Relaxed point defects in BrMgIAsBi (R3m)

Each is one defect in a periodic cell, named by the atoms that it adds and removes. Nearby atoms may have rearranged, and its site needn't be the most stable one. Unless it was free, the lattice is the bulk crystal's, which may come from another functional.

Br in place of one Bi atom (As14Bi13Br15I14Mg14, charge -1, atomic moments summing to 0.6 μB), relaxed in r2SCAN+rVV10:
70
Lattice="-7.9798 -6.9107 0 1.995 -10.3661 0 -3.9899 -2.3036 22.8796" pbc="T T T"
Br -3.925 -13.887 0.242
Br -1.938 -10.431 0.221
Br -3.944 -6.974 0.229
Br 0.051 -6.969 0.217
Br -5.893 -10.442 0.265
Br -7.92 -6.936 0.258
Br -1.998 -3.541 0.298
Mg -5.925 -12.738 1.662
Mg -1.961 -12.731 1.701
Mg -3.928 -9.277 1.671
Mg 0.052 -9.266 1.66
Mg -5.925 -5.808 1.684
Mg -1.954 -5.833 1.678
Mg 0.051 -2.361 1.653
I -5.943 -15.022 3.396
I -3.945 -11.571 3.412
I 0.047 -11.57 3.389
I -5.937 -8.123 3.386
I -1.944 -8.125 3.393
I -3.943 -4.673 3.424
I 0.05 -4.665 3.378
As -3.986 -13.858 6.602
As -5.981 -10.402 6.6
As -1.986 -10.401 6.605
As -3.987 -6.952 6.604
As -7.975 -6.947 6.605
As 0.004 -6.946 6.601
As -1.989 -3.489 6.604
Bi -6 -12.702 8.126
Bi -2.011 -12.702 8.127
Bi -4.007 -9.251 8.129
Bi -7.993 -9.247 8.131
Bi -0.011 -9.243 8.13
Bi -6 -5.791 8.127
Bi -2.013 -5.791 8.127
Br -6.023 -15.007 11.396
Br -8.031 -11.563 11.389
Br -4.041 -11.548 11.393
Br -0.04 -11.543 11.376
Br -6.025 -8.095 11.383
Br -2.038 -8.094 11.386
Br -4.045 -4.641 11.39
Mg -2.042 -3.493 12.847
Mg -8.028 -13.857 12.871
Mg -4.043 -13.853 12.876
Mg -6.029 -10.4 12.862
Mg -2.04 -10.382 12.852
Mg -8.026 -6.944 12.855
Mg -4.043 -6.946 12.859
I -8.022 -16.159 14.543
I -6.044 -12.699 14.542
I -2.032 -12.682 14.501
I -8.025 -9.248 14.515
I -2.064 -5.799 14.547
I -4.04 -9.234 14.552
I -6.029 -5.801 14.561
As -3.929 -13.741 17.584
As -8.067 -13.79 17.75
As -9.968 -10.268 17.684
As -2.053 -10.24 17.733
As -5.978 -10.352 17.822
As -7.964 -6.996 17.831
As -3.938 -4.782 18.121
Bi -5.913 -14.938 19.154
Bi -10.03 -14.894 19.313
Bi -3.909 -11.553 19.252
Bi -8.023 -11.499 19.279
Bi -10.108 -7.996 19.299
Bi -5.839 -8.047 19.296
Br -4.067 -4.788 20.531

Br in place of one Bi atom (As14Bi13Br15I14Mg14, charge +1, atomic moments summing to 0.6 μB), loosely relaxed in r2SCAN+rVV10:
70
Lattice="-7.9798 -6.9107 0 1.995 -10.3661 0 -3.9899 -2.3036 22.8796" pbc="T T T"
Mg -5.935 -12.638 1.419
Mg -1.949 -12.645 1.413
Mg -3.946 -9.19 1.443
Mg 0.031 -9.185 1.42
Mg -1.95 -5.752 1.434
Mg -5.959 -5.75 1.378
Mg 0.03 -2.292 1.418
I -5.926 -14.94 3.103
I 0.036 -11.487 3.135
I -5.981 -8.046 3.132
I -3.973 -4.606 3.125
I -3.928 -11.494 3.153
I -1.953 -8.032 3.178
I 0.034 -4.596 3.168
As -2.268 -3.511 6.223
As -4.203 -7.072 6.378
As -6.403 -16.423 6.532
As -5.703 -10.741 6.475
As -3.769 -13.806 6.727
As -7.564 -14.162 6.766
As -1.935 -10.268 6.876
Br -8.011 -9.585 7.158
Bi -2.21 -5.817 7.761
Bi -6.057 -5.834 8.058
Bi -4.186 -9.192 8.162
Bi -5.776 -12.741 8.337
Bi -1.722 -12.711 8.256
Bi -0.108 -9.193 8.656
Br -8.02 -11.544 11.505
Br -3.987 -11.525 11.539
Br -6.047 -8.077 11.547
Br -5.994 -14.984 11.568
Br -2.071 -8.062 11.565
Br -4.038 -4.629 11.553
Br -2.025 -1.176 11.567
Mg -8.025 -13.815 13.033
Mg -6.03 -10.38 13.01
Mg -4.06 -6.926 13.047
Mg -2.035 -3.494 13.026
Mg -4.005 -13.832 13.055
Mg -2.03 -10.378 13.06
Mg -8.009 -6.935 13.057
I -8.021 -16.125 14.716
I -6.027 -12.672 14.706
I -2.026 -12.687 14.735
I -8.024 -9.246 14.714
I -4.039 -9.235 14.72
I -6.026 -5.771 14.745
I -2.046 -5.77 14.723
As -7.977 -13.8 17.983
As -3.991 -13.8 17.985
As -9.975 -10.349 17.988
As -5.991 -10.348 17.989
As -1.994 -10.347 17.982
As -7.984 -6.893 17.986
As -3.99 -6.895 17.983
Bi -9.951 -14.958 19.505
Bi -5.964 -14.957 19.508
Bi -7.963 -11.505 19.515
Bi -3.97 -11.499 19.508
Bi -9.957 -8.047 19.51
Bi -5.966 -8.045 19.509
Bi -3.972 -4.595 19.507
Br -7.933 -16.093 22.845
Br -11.945 -9.2 22.846
Br -9.93 -12.654 22.869
Br -5.95 -12.638 22.863
Br -7.933 -9.21 22.863
Br -3.951 -9.186 22.866
Br -5.94 -5.749 22.87

I in place of one As atom (As13Bi14Br14I15Mg14, charge +2), relaxed in r2SCAN+rVV10:
70
Lattice="-7.9798 -6.9107 0 1.995 -10.3661 0 -3.9899 -2.3036 22.8796" pbc="T T T"
Br -3.961 -13.811 0.016
Br -5.959 -10.355 0.005
Br -1.971 -10.373 0.007
Br -3.964 -6.898 0.005
Br -1.985 -3.45 0.009
Mg -5.955 -12.65 1.511
Mg -1.976 -12.669 1.533
Mg -3.979 -9.203 1.517
Mg 0.015 -9.197 1.496
Mg -5.947 -5.742 1.523
Mg -1.983 -5.745 1.518
Mg 0.022 -2.315 1.505
I -5.974 -14.964 3.168
I -3.97 -11.503 3.199
I 0.031 -11.5 3.172
I -5.974 -8.053 3.182
I -1.976 -8.055 3.181
I -3.969 -4.599 3.211
I 0.019 -4.605 3.187
As -3.989 -13.823 6.498
As -5.983 -10.364 6.508
As -1.988 -10.366 6.513
As -7.979 -6.913 6.512
As -3.987 -6.917 6.499
As 0.006 -6.919 6.497
As -1.987 -3.449 6.5
Bi -6.003 -12.671 8.023
Bi -2.012 -12.674 8.025
Bi -7.997 -9.214 8.036
Bi -4.007 -9.211 8.032
Bi -0.015 -9.21 8.037
Bi -5.999 -5.757 8.024
Bi -2.01 -5.758 8.014
Br -5.997 -14.983 11.497
Br -7.993 -11.523 11.495
Br -4.007 -11.523 11.49
Br -6.001 -8.072 11.498
Br -2.006 -8.075 11.497
Br -4.008 -4.62 11.492
Br -2.008 -1.16 11.494
Mg -7.993 -13.824 12.934
Mg -4.002 -13.824 12.935
Mg -5.996 -10.374 12.94
Mg -2.015 -10.379 12.937
Mg -7.996 -6.92 12.938
Mg -4.002 -6.924 12.938
Mg -2.019 -3.464 12.934
I -8.005 -16.132 14.681
I -6.001 -12.678 14.675
I -2.015 -12.677 14.677
I -8.002 -9.23 14.678
I -4.004 -9.222 14.682
I -6 -5.763 14.68
I -2.015 -5.766 14.673
As -7.987 -13.745 17.994
As -5.948 -10.411 18.024
I -7.981 -6.968 17.978
As -3.911 -6.932 18.036
As -3.976 -13.822 18.06
As -1.987 -10.407 18.139
As -10.079 -10.367 18.154
Bi -9.879 -14.962 19.633
Bi -7.958 -11.476 19.621
Bi -5.739 -8.193 19.615
Bi -6.011 -14.652 19.659
Bi -4.005 -11.559 19.669
Bi -4.045 -4.692 19.681
Bi -10.162 -8.187 19.787
Br -11.925 -9.191 22.844
Br -3.979 -9.195 22.852

I in place of one As atom (As13Bi14Br14I15Mg14, charge +1, atomic moments summing to 0.6 μB), loosely relaxed in r2SCAN+rVV10:
70
Lattice="-7.9798 -6.9107 0 1.995 -10.3661 0 -3.9899 -2.3036 22.8796" pbc="T T T"
Br -5.935 -10.329 0.034
Br -3.948 -6.877 0.043
Br 0.033 -6.871 0.019
Br -1.98 -3.429 0.045
Br -3.946 -13.783 0.054
Br -1.949 -10.291 0.131
Mg -5.939 -12.625 1.529
Mg -5.938 -5.717 1.545
Mg -1.968 -5.724 1.545
Mg 0.038 -2.283 1.521
Mg -1.96 -12.628 1.57
Mg -3.959 -9.175 1.566
Mg 0.029 -9.164 1.561
I -5.958 -14.93 3.213
I -3.969 -11.482 3.248
I 0.055 -11.485 3.228
I -5.96 -8.023 3.216
I -3.96 -4.571 3.238
I 0.034 -4.573 3.212
I -1.965 -8.009 3.252
As -5.984 -10.366 6.548
As -1.992 -10.368 6.546
As -3.991 -6.911 6.549
As -1.988 -3.455 6.55
As -3.988 -13.825 6.551
As -7.973 -6.911 6.551
As 0.007 -6.911 6.551
Bi -5.999 -12.665 8.076
Bi -2.01 -12.669 8.071
Bi -7.994 -9.211 8.077
Bi -4.007 -9.212 8.071
Bi -0.016 -9.214 8.073
Bi -6 -5.757 8.079
Bi -2.011 -5.759 8.071
Br -4.014 -11.538 11.449
Br -6.007 -14.999 11.462
Br -8.005 -11.544 11.454
Br -6.004 -8.088 11.467
Br -2.014 -8.084 11.464
Br -4.021 -4.641 11.46
Br -2.02 -1.178 11.461
Mg -8.004 -13.836 12.901
Mg -4.014 -13.841 12.898
Mg -6 -10.396 12.896
Mg -2.026 -10.395 12.899
Mg -8.003 -6.939 12.899
Mg -4.008 -6.938 12.91
Mg -2.033 -3.486 12.894
I -8.01 -16.146 14.622
I -6.007 -12.692 14.627
I -2.033 -12.693 14.63
I -8.011 -9.271 14.596
I -4.011 -9.236 14.637
I -6.012 -5.783 14.63
I -2.023 -5.781 14.641
I -7.967 -7.108 17.835
As -7.976 -13.804 17.971
As -5.919 -10.449 17.988
As -1.968 -10.392 18.043
As -3.935 -6.947 18.034
As -4.041 -13.915 18.055
As -10.13 -10.379 18.1
Bi -7.97 -11.522 19.528
Bi -9.894 -14.992 19.579
Bi -3.974 -11.626 19.582
Bi -5.804 -8.208 19.551
Bi -10.086 -8.134 19.643
Bi -4.067 -4.696 19.652
Bi -6.051 -14.469 19.828
Br -11.916 -9.168 22.877

I in place of one Mg atom (As14Bi14Br14I15Mg13, charge -1), loosely relaxed in r2SCAN+rVV10:
70
Lattice="-7.9798 -6.9107 0 1.995 -10.3661 0 -3.9899 -2.3036 22.8796" pbc="T T T"
Br -3.964 -13.807 0.064
Br -1.97 -10.352 0.068
Br -5.962 -10.346 0.06
Br -7.955 -6.89 0.064
Br -3.965 -6.891 0.066
Br 0.021 -6.895 0.062
Br -1.972 -3.435 0.067
Mg -5.968 -12.654 1.511
Mg -1.973 -12.653 1.526
Mg -3.97 -9.196 1.518
Mg 0.02 -9.198 1.521
Mg -5.962 -5.738 1.523
Mg -1.975 -5.737 1.523
Mg 0.024 -2.279 1.52
I -5.975 -14.956 3.225
I -3.988 -11.505 3.218
I 0.019 -11.499 3.232
I -5.962 -8.037 3.227
I -1.983 -8.042 3.227
I -3.974 -4.585 3.235
I 0.019 -4.579 3.221
As -2.107 -10.385 6.394
As -4.079 -13.837 6.523
As -6.069 -10.291 6.532
As -0.103 -6.824 6.472
As -8.018 -6.896 6.577
As -4.054 -6.87 6.598
As -2.046 -3.433 6.592
Bi -0.172 -9.171 7.93
Bi -6.09 -12.617 8.015
Bi -2.125 -12.62 8.027
Bi -4.029 -9.231 8.049
Bi -8.056 -9.18 8.132
Bi -6.069 -5.724 8.134
Bi -2.063 -5.735 8.122
I -6.599 -16.89 11.273
Br -5.64 -14.397 11.25
Br -2.377 -1.649 11.334
Br -5.545 -8.367 11.362
Br -7.977 -11.636 11.588
Br -1.912 -8.118 11.643
Br -3.897 -4.708 11.604
Br -3.884 -11.587 11.691
Mg -5.971 -10.352 13.013
Mg -4.042 -7.034 13.024
Mg -7.99 -13.868 13.174
Mg -3.833 -13.878 13.185
Mg -1.971 -10.366 13.201
Mg -1.915 -3.617 13.152
I -7.963 -9.209 14.574
I -6.028 -5.845 14.584
I -7.961 -16.152 14.775
I -5.956 -12.705 14.751
I -1.914 -12.715 14.846
I -4 -9.276 14.831
I -2.032 -5.848 14.821
As -7.949 -6.907 17.948
As -7.956 -13.808 17.979
As -3.972 -13.818 17.967
As -9.932 -10.363 17.979
As -5.981 -10.36 17.985
As -1.976 -10.357 17.975
As -3.984 -6.899 17.981
Bi -9.937 -14.965 19.5
Bi -5.943 -14.981 19.496
Bi -7.938 -11.52 19.53
Bi -3.954 -11.518 19.504
Bi -9.923 -8.052 19.493
Bi -5.956 -8.056 19.511
Bi -3.948 -4.593 19.5

I in place of one Mg atom (As14Bi14Br14I15Mg13, charge -3), loosely relaxed in r2SCAN+rVV10:
70
Lattice="-7.9798 -6.9107 0 1.995 -10.3661 0 -3.9899 -2.3036 22.8796" pbc="T T T"
Br -3.98 -13.791 0.202
Br -2.018 -10.352 0.243
Br -5.971 -10.329 0.223
Br -7.967 -6.892 0.2
Br -3.96 -6.858 0.233
Br 0.014 -6.893 0.219
Br -1.974 -3.417 0.209
Mg -5.97 -12.648 1.649
Mg 0.006 -9.196 1.641
Mg -5.967 -5.725 1.638
Mg -1.983 -12.642 1.657
Mg -3.981 -9.184 1.673
Mg -1.975 -5.731 1.654
Mg 0.014 -2.275 1.652
I -5.978 -14.962 3.347
I -3.987 -11.502 3.378
I 0.021 -11.493 3.362
I -5.977 -8.015 3.358
I -1.975 -8.042 3.37
I -3.972 -4.573 3.366
I 0.017 -4.589 3.363
As -4.004 -13.904 6.408
As -5.948 -10.34 6.366
As -1.925 -10.378 6.535
As -7.96 -6.93 6.537
As -3.932 -6.929 6.484
As -1.946 -3.479 6.489
As 0.027 -6.976 6.555
Bi -5.935 -12.619 7.947
Bi -2.039 -12.749 7.976
Bi -7.922 -9.264 8.02
Bi -4.006 -9.244 8.002
Bi -5.947 -5.784 8.03
Bi 0.038 -9.259 8.132
Bi -1.985 -5.763 8.051
Br -5.616 -14.539 10.745
Br -2.216 -1.784 10.769
Br -2.084 -8.054 10.961
Br -7.853 -11.569 11.107
Br -3.918 -11.504 11.157
Br -5.871 -8.232 11.172
Br -3.972 -4.818 11.2
Mg -7.788 -13.923 12.351
Mg -1.838 -10.53 12.388
Mg -3.892 -14.05 12.686
Mg -5.894 -10.349 12.731
Mg -4.056 -7.051 12.673
Mg -1.817 -3.544 12.677
I -7.36 -16.516 13.017
I -1.81 -5.992 14.195
I -5.89 -12.831 14.282
I -1.844 -12.726 14.293
I -3.744 -9.362 14.337
I -7.881 -9.396 14.454
I -5.811 -5.846 14.504
I -8.243 -16 16.325
As -4.073 -13.683 18.19
As -10.005 -10.283 18.172
As -8.029 -6.882 18.189
As -4.027 -6.859 18.154
As -8.059 -13.687 18.265
As -6.036 -10.319 18.291
As -2.151 -10.295 18.331
Bi -4.033 -4.529 19.639
Bi -6.005 -14.919 19.693
Bi -10.024 -8.015 19.732
Bi -10.047 -14.848 19.785
Bi -5.962 -7.995 19.767
Bi -4.157 -11.53 19.926
Bi -8.044 -11.343 19.854

I in place of one Bi atom (As14Bi13Br14I15Mg14, charge +1, atomic moments summing to 0.6 μB), relaxed in r2SCAN+rVV10:
70
Lattice="-7.9798 -6.9107 0 1.995 -10.3661 0 -3.9899 -2.3036 22.8796" pbc="T T T"
Br -7.957 -6.921 0.124
Br -3.934 -13.843 0.174
Br -5.959 -10.408 0.172
Br -1.974 -10.4 0.157
Br -3.956 -6.923 0.169
Br 0.002 -6.94 0.182
Br -1.955 -3.476 0.166
Mg 0.035 -9.24 1.644
Mg -5.961 -5.787 1.633
Mg 0.012 -2.312 1.628
Mg -5.956 -12.696 1.681
Mg -1.952 -12.701 1.66
Mg -3.955 -9.224 1.662
Mg -1.976 -5.764 1.664
I -5.955 -15 3.333
I -3.958 -11.529 3.34
I 0.031 -11.531 3.332
I -5.974 -8.076 3.32
I -1.968 -8.076 3.342
I -3.969 -4.631 3.349
I 0.023 -4.616 3.344
As -3.983 -13.824 6.55
As -5.977 -10.368 6.554
As -1.989 -10.369 6.555
As -7.969 -6.917 6.554
As -3.986 -6.92 6.552
As 0.009 -6.916 6.554
As -1.987 -3.46 6.55
Bi -5.997 -12.669 8.075
Bi -2.008 -12.672 8.075
Bi -7.994 -9.217 8.078
Bi -4.003 -9.216 8.081
Bi -0.011 -9.218 8.076
Bi -5.997 -5.757 8.077
Bi -2.01 -5.762 8.072
Br -6.022 -14.928 11.39
Br -8.024 -11.496 11.369
Br -4.005 -11.502 11.383
Br -0.045 -11.482 11.387
Br -6.011 -8.015 11.352
Br -2.021 -8.039 11.382
Br -4.011 -4.556 11.38
Mg -8.028 -13.79 12.836
Mg -4.014 -13.775 12.84
Mg -6.023 -10.333 12.773
Mg -2.015 -10.335 12.845
Mg -4.015 -6.871 12.803
Mg -8.014 -6.849 12.807
Mg -2.032 -3.427 12.835
I -6.046 -12.615 14.534
I -4.055 -9.19 14.499
I -8.001 -9.141 14.485
I -5.999 -5.707 14.525
I -8.01 -16.082 14.576
I -2.019 -12.624 14.591
I -2.041 -5.731 14.554
As -9.007 -10.469 17.739
As -4.394 -13.55 17.84
As -7.664 -6.724 17.834
As -3.663 -7.832 18.048
As -2.479 -10.07 18.06
As -6.465 -10.344 18.212
As -8.059 -13.956 18.503
I -4.07 -4.232 18.614
Bi -9.705 -8.1 18.992
Bi -4.235 -11.497 19.612
Bi -5.987 -8.013 19.589
Bi -5.804 -15.045 19.665
Bi -8.188 -11.637 20.036
Bi -9.915 -15.197 20.11

As in place of one Br atom (As15Bi14Br13I14Mg14, charge -2), relaxed in r2SCAN+rVV10:
70
Lattice="-7.9798 -6.9107 0 1.995 -10.3661 0 -3.9899 -2.3036 22.8796" pbc="T T T"
Br -3.968 -13.818 0.118
Br -5.965 -10.361 0.12
Br -1.969 -10.359 0.123
Br -7.96 -6.904 0.125
Br -3.97 -6.907 0.119
Br 0.022 -6.911 0.124
Br -1.973 -3.455 0.116
Mg -5.966 -12.667 1.606
Mg -1.97 -12.666 1.604
Mg -3.97 -9.209 1.607
Mg 0.021 -9.208 1.619
Mg -5.966 -5.751 1.608
Mg -1.978 -5.754 1.608
Mg 0.018 -2.299 1.606
I -5.961 -14.962 3.314
I -3.973 -11.52 3.299
I 0.019 -11.515 3.308
I -5.965 -8.057 3.305
I -1.983 -8.055 3.31
I -3.976 -4.598 3.308
I 0.016 -4.598 3.304
As -1.994 -10.423 6.625
As -5.982 -10.379 6.652
As -7.931 -6.897 6.656
As -0.023 -6.876 6.681
As -3.914 -13.851 6.883
As -3.984 -6.817 6.85
As -2.035 -3.489 6.857
Bi -0.02 -9.23 8.113
Bi -6.033 -12.657 8.216
Bi -7.958 -9.18 8.196
Bi -3.977 -9.249 8.161
Bi -1.993 -12.628 8.415
Bi -6.009 -5.763 8.432
Bi -2 -5.755 8.433
As -4.006 -4.623 10.979
Br -7.974 -18.335 11.446
Br -6.109 -15.016 11.434
Br -7.899 -11.575 11.428
Br -4.028 -11.419 11.423
Br -6.094 -8.151 11.421
Br -1.929 -8.149 11.436
Mg -3.806 -13.957 12.529
Mg -4.006 -6.687 12.537
Mg -2.219 -3.587 12.536
Mg -7.991 -13.827 12.924
Mg -6.006 -10.379 12.923
Mg -2.029 -10.378 12.917
Mg -7.994 -6.938 12.917
I -2.033 -12.69 14.541
I -8.064 -9.271 14.547
I -4.022 -9.151 14.544
I -6.003 -5.772 14.543
I -2.022 -5.766 14.547
I -5.945 -12.704 14.553
I -8.003 -16.14 14.659
As -7.978 -13.798 17.862
As -3.984 -13.807 17.872
As -9.979 -10.357 17.875
As -5.982 -10.352 17.867
As -2.005 -10.36 17.867
As -7.972 -6.905 17.866
As -3.994 -6.891 17.871
Bi -9.953 -14.962 19.401
Bi -5.965 -14.966 19.403
Bi -7.957 -11.505 19.413
Bi -3.975 -11.51 19.419
Bi -9.957 -8.05 19.407
Bi -5.962 -8.056 19.415
Bi -3.972 -4.598 19.424

As in place of one Br atom (As15Bi14Br13I14Mg14, charge -1, atomic moments summing to 0.5 μB), relaxed in r2SCAN+rVV10:
70
Lattice="-7.9798 -6.9107 0 1.995 -10.3661 0 -3.9899 -2.3036 22.8796" pbc="T T T"
Br -3.964 -13.812 0.15
Br -5.954 -10.356 0.156
Br -1.962 -10.361 0.159
Br -7.955 -6.904 0.159
Br -3.961 -6.906 0.151
Br 0.028 -6.905 0.156
Br -1.966 -3.443 0.154
Mg -5.958 -12.662 1.627
Mg -1.968 -12.661 1.629
Mg -3.959 -9.206 1.63
Mg 0.027 -9.205 1.636
Mg -1.97 -5.75 1.624
Mg -5.959 -5.748 1.623
Mg 0.027 -2.294 1.632
I -5.957 -14.962 3.338
I -3.968 -11.51 3.336
I 0.024 -11.506 3.346
I -5.953 -8.048 3.334
I -1.97 -8.048 3.341
I -3.968 -4.598 3.324
I 0.021 -4.595 3.329
As -5.966 -10.369 6.682
As -1.989 -10.389 6.717
As 0.009 -6.884 6.721
As -3.939 -13.85 6.808
As -7.918 -6.885 6.781
As -3.985 -6.86 6.804
As -2.021 -3.484 6.782
Bi -5.996 -12.654 8.244
Bi -7.979 -9.224 8.229
Bi -3.999 -9.223 8.233
Bi -0.016 -9.202 8.216
Bi -1.995 -12.687 8.348
Bi -5.918 -5.71 8.42
Bi -2.021 -5.743 8.356
As -4.031 -4.638 11.094
Br -6.119 -15.022 11.378
Br -7.907 -11.584 11.356
Br -4.031 -11.425 11.356
Br -0.003 -11.436 11.373
Br -6.112 -8.157 11.351
Br -1.946 -8.153 11.375
Mg -2.147 -3.552 12.54
Mg -3.896 -13.914 12.553
Mg -4.035 -6.791 12.554
Mg -8.014 -13.835 12.879
Mg -6.016 -10.387 12.871
Mg -2.032 -10.383 12.872
Mg -8.012 -6.94 12.876
I -5.961 -12.718 14.499
I -2.026 -12.714 14.468
I -8.077 -9.278 14.495
I -4.028 -9.159 14.495
I -6.01 -5.77 14.484
I -2.057 -5.758 14.475
I -8.018 -16.144 14.603
As -7.98 -13.796 17.873
As -3.981 -13.806 17.879
As -9.982 -10.355 17.886
As -5.982 -10.352 17.88
As -2.002 -10.359 17.88
As -7.974 -6.902 17.878
As -3.993 -6.889 17.877
Bi -9.954 -14.96 19.403
Bi -5.963 -14.96 19.404
Bi -7.959 -11.503 19.415
Bi -3.972 -11.509 19.42
Bi -9.955 -8.05 19.412
Bi -5.96 -8.052 19.415
Bi -3.972 -4.598 19.425

As in place of one I atom (As15Bi14Br14I13Mg14, charge -2), relaxed in r2SCAN+rVV10:
70
Lattice="-7.9798 -6.9107 0 1.995 -10.3661 0 -3.9899 -2.3036 22.8796" pbc="T T T"
Br -3.953 -13.811 0.094
Br -5.937 -10.351 0.094
Br -1.955 -10.349 0.093
Br -7.936 -6.893 0.098
Br -3.949 -6.897 0.098
Br 0.038 -6.895 0.098
Br -1.954 -3.45 0.097
Mg -1.954 -12.657 1.546
Mg 0.04 -2.289 1.547
Mg -5.946 -12.655 1.555
Mg -3.945 -9.198 1.556
Mg 0.039 -9.198 1.553
Mg -5.947 -5.745 1.555
Mg -1.958 -5.745 1.56
I -5.949 -14.957 3.283
I -3.949 -11.505 3.274
I 0.037 -11.502 3.272
I -5.947 -8.047 3.273
I -1.959 -8.047 3.284
I -3.959 -4.592 3.278
I 0.037 -4.589 3.278
As -5.978 -10.388 6.688
As -1.996 -10.392 6.724
As -7.981 -6.926 6.684
As -3.986 -6.914 6.725
As 0.017 -6.93 6.74
As -1.994 -3.48 6.692
As -3.987 -13.835 6.79
Bi -7.996 -9.229 8.214
Bi -4.023 -9.228 8.241
Bi -1.974 -12.685 8.279
Bi -6.015 -12.649 8.288
Bi -0.006 -9.249 8.25
Bi -6.022 -5.807 8.274
Bi -2.005 -5.758 8.254
Br -6.046 -14.887 11.341
Br -3.903 -11.58 11.347
Br -2.026 -8.093 11.349
Br -4.104 -4.716 11.339
Br -8.016 -11.457 11.547
Br -6.1 -8.151 11.543
Br -9.921 -8.141 11.559
Mg -4.023 -13.851 12.733
Mg -7.977 -13.808 12.801
Mg -2.008 -10.449 12.81
Mg -4.079 -6.931 12.793
Mg -9.666 -10.188 13.496
Mg -6.381 -10.206 13.477
Mg -8.005 -7.35 13.481
I -8.066 -16.086 14.53
I -3.946 -9.228 14.524
I -2.063 -5.869 14.528
I -5.985 -12.774 14.572
I -2.125 -12.696 14.576
I -5.974 -5.719 14.556
As -8.011 -9.242 15.143
As -9.994 -10.32 17.586
As -5.992 -10.314 17.568
As -7.969 -6.811 17.629
As -7.982 -13.823 17.825
As -4.008 -13.792 17.839
As -2.042 -10.288 17.77
As -3.947 -6.838 17.799
Bi -9.922 -8.035 19.136
Bi -7.968 -11.399 19.15
Bi -5.998 -8.047 19.159
Bi -4.016 -11.45 19.295
Bi -3.952 -4.536 19.332
Bi -5.964 -14.969 19.358
Bi -9.966 -14.943 19.356

As in place of one I atom (As15Bi14Br14I13Mg14, charge -1, atomic moments summing to 0.6 μB), loosely relaxed in r2SCAN+rVV10:
70
Lattice="-7.9798 -6.9107 0 1.995 -10.3661 0 -3.9899 -2.3036 22.8796" pbc="T T T"
Br -3.942 -13.816 0.043
Br -5.931 -10.346 0.044
Br -7.929 -6.9 0.045
Br -1.953 -10.339 0.051
Br -3.938 -6.892 0.051
Br 0.047 -6.893 0.058
Br -1.943 -3.444 0.054
Mg -5.938 -12.651 1.507
Mg -1.949 -12.656 1.5
Mg -3.945 -9.193 1.508
Mg 0.05 -9.197 1.506
Mg -5.939 -5.75 1.502
Mg -1.95 -5.743 1.514
Mg 0.051 -2.289 1.503
I -5.936 -14.957 3.217
I -3.943 -11.506 3.212
I 0.042 -11.502 3.208
I -5.939 -8.044 3.22
I -1.953 -8.047 3.221
I -3.953 -4.594 3.212
I 0.046 -4.589 3.22
As -8.012 -6.95 6.637
As -4.012 -13.852 6.725
As -6.01 -10.408 6.658
As -2.029 -10.408 6.678
As -4.012 -6.935 6.678
As -0.019 -6.945 6.675
As -2.023 -3.489 6.669
Bi -6.043 -12.687 8.231
Bi -2.017 -12.695 8.238
Bi -0.036 -9.257 8.197
Bi -8.019 -9.239 8.188
Bi -4.049 -9.243 8.203
Bi -6.05 -5.82 8.215
Bi -2.029 -5.784 8.212
Br -4.066 -11.602 11.437
Br -2.117 -8.134 11.4
Br -4.188 -4.755 11.406
Br -6.143 -15.009 11.47
Br -8.073 -11.508 11.597
Br -2.046 -1.241 11.605
Br -6.285 -8.219 11.71
Mg -4.108 -13.902 12.811
Mg -8.076 -13.871 12.889
Mg -2.136 -10.461 12.87
Mg -4.165 -6.969 12.861
Mg -9.792 -10.232 13.398
Mg -6.389 -10.37 13.463
Mg -8.166 -7.219 13.46
I -2.196 -12.726 14.628
I -4.064 -9.253 14.613
I -2.145 -5.866 14.594
I -8.195 -16.127 14.67
I -6.073 -12.835 14.693
I -6.054 -5.77 14.662
As -8.085 -9.25 15.109
As -9.519 -10.078 17.026
As -5.703 -10.257 17.794
As -7.777 -6.665 17.822
As -7.85 -13.812 17.885
As -3.923 -13.709 17.929
As -1.938 -10.234 17.872
As -3.819 -6.815 17.859
Bi -7.926 -11.267 19.014
Bi -9.759 -8.124 19.011
Bi -3.784 -4.453 19.237
Bi -5.835 -7.959 19.341
Bi -9.835 -14.878 19.45
Bi -5.859 -14.87 19.517
Bi -3.82 -11.424 19.48
